Relaxed structures: Im-3m W(100) on I4/mmm OsAl2(001)

1 cell of W(100) on 1 of OsAl2(001), with [010] along [010]; the film is strained by −0.3% and −0.3% in the plane and +0.3% along its normal. The learned potential PET-MAD placed the film on the substrate, for up to three pairs of terminations. DFT then relaxed up to 6 Å on each side of the interface, with the rest of the substrate held and the rest of the film rigid, and the same atoms of each slab alone.

The interface (12 Al, 6 Os and 8 W atoms), relaxed in r2SCAN+rVV10:
26
Lattice="3.1491 0 0 0 3.1491 0 0 0 50.4" pbc="T T F"
Al 0.006 0.002 7.282
Os 1.58 1.575 8.597
Al 0.004 0.001 9.918
Al 1.576 1.575 11.397
Os 0 0 12.702
Al 1.575 1.575 14.039
Al 0 0 15.508
Os 1.575 1.575 16.845
Al 0 0 18.182
Al 1.575 1.575 19.65
Os 0 0 20.987
Al 1.575 1.575 22.324
Al 0 0 23.793
Os 1.575 1.575 25.13
Al 0 0 26.483
Al 1.575 1.575 27.958
Os 0.001 0.001 29.243
Al 1.576 1.576 30.672
W 0.001 0.002 32.292
W 1.576 1.576 33.767
W 0.001 0.002 35.389
W 1.575 1.576 36.943
W 0.001 0.002 38.545
W 1.576 1.576 40.093
W 0.003 0.002 41.745
W 1.582 1.576 43.148

The slab of I4/mmm OsAl2(001) alone (12 Al and 6 Os atoms), relaxed in r2SCAN+rVV10:
18
Lattice="3.1491 0 0 0 3.1491 0 0 0 38.4" pbc="T T F"
Al 0.006 0.002 7.567
Os 1.58 1.575 8.882
Al 0.004 0.001 10.203
Al 1.576 1.575 11.682
Os 0 0 12.987
Al 1.575 1.575 14.324
Al 0 0 15.792
Os 1.575 1.575 17.13
Al 0 0 18.466
Al 1.575 1.575 19.935
Os 0 0 21.272
Al 1.575 1.575 22.609
Al 0 0 24.077
Os 1.575 1.575 25.414
Al 0 0 26.753
Al 1.575 1.575 28.216
Os 0 0 29.525
Al 1.575 1.575 30.87

The strained slab of Im-3m W(100) alone (8 W atoms), relaxed in r2SCAN+rVV10:
8
Lattice="3.1491 0 0 0 3.1491 0 0 0 24" pbc="T T F"
W 3.148 0.004 6.628
W 1.573 1.579 8.027
W 3.148 0.005 9.641
W 1.573 1.579 11.207
W 3.147 0.005 12.801
W 1.573 1.579 14.349
W 0.001 0.005 16.001
W 1.579 1.579 17.404
